Sc2AgGa3 (P3m1)

This crystal was derived from Sc2AuGa3 (P3m1; itself a constructed crystal) by replacing Au by Ag.

We optimised the atoms and lattice with plane-wave r2SCAN, keeping the symmetry. For comparison we relaxed it with PBEsol.

Computing times, on virtual CPUs of a shared Intel Xeon server
Method | k-points | One run
r2SCAN | 10×10×6 | 2.2 min on 1 CPU
PBEsol | 10×10×6 | 86 s on 1 CPU
r2SCAN+SOC | 10×10×6 | 2.2 min on 2 CPUs
HSE06 | 8×8×5 | 82 s on 4 CPUs
One run is the wall time to compute the 6-atom cell from scratch, at fixed geometry with those k-points, plus any analysis of its bands, orbitals and charges, which differs between methods.

The plasma energy is the unscreened one, from the bands' slopes on the Fermi surface, which was sampled on a fine grid of its own, and not on the k-mesh. It is not the plasmon's energy, which is shifted by transitions between bands. Among metals that have been measured, Drude fits to optical data mostly come within 10% of such values for simple and noble metals. They are up to about 40% lower for transition metals and their compounds, and lower still for strongly correlated ones. The mean over directions is a root mean square, and can be far from the value in any one direction: here the values in the basal plane and along c differ by a factor of up to 1.7. The resistivity is only the part that phonons cause in a perfect, ordered crystal, by the Boltzmann equation with harmonic phonons and no thermal expansion. In tests, half of 74 compounds measured 1.1 to 2 times r2SCAN's value, or 1.2 to 2.1 times PBEsol's, in part from their defects. A quarter measured more, carbides often several times as much, and a few about a third less than was computed. The mean over directions is the inverse of the mean conductivity, and is near a polycrystal's value.

The crystal is trigonal (P3m1). Its primitive cell in JSON:
{"lattice_angstrom": [[4.3366, 0.0, 0.0], [-2.1683, 3.7556, 0.0], [0.0, 0.0, 6.7678]], "species": ["Sc", "Sc", "Ga", "Ga", "Ga", "Ag"], "fractional": [[0.0, 0.0, 0.0001], [0.0, 0.0, 0.4824], [0.3333, 0.6667, 0.789], [0.6667, 0.3333, 0.2785], [0.6667, 0.3333, 0.6873], [0.3333, 0.6667, 0.1981]]}

Formation energy (eV/atom): r2SCAN gives −0.573, PBEsol gives −0.566
Volume per atom (Å³): r2SCAN gives 18.37, PBEsol gives 17.89
Resistivity from phonons at 300 K (mean over directions), in μΩ cm: r2SCAN gives 28.7, PBEsol gives 25.8
Drude plasma energy (mean over directions), in eV: r2SCAN gives 2.46, PBEsol gives 2.70

It has no band gap in r2SCAN, and the states at the Fermi level are mainly Sc d. It has none in HSE06 either.

At 0 K, r2SCAN finds no imaginary vibration in a supercell of 192 atoms.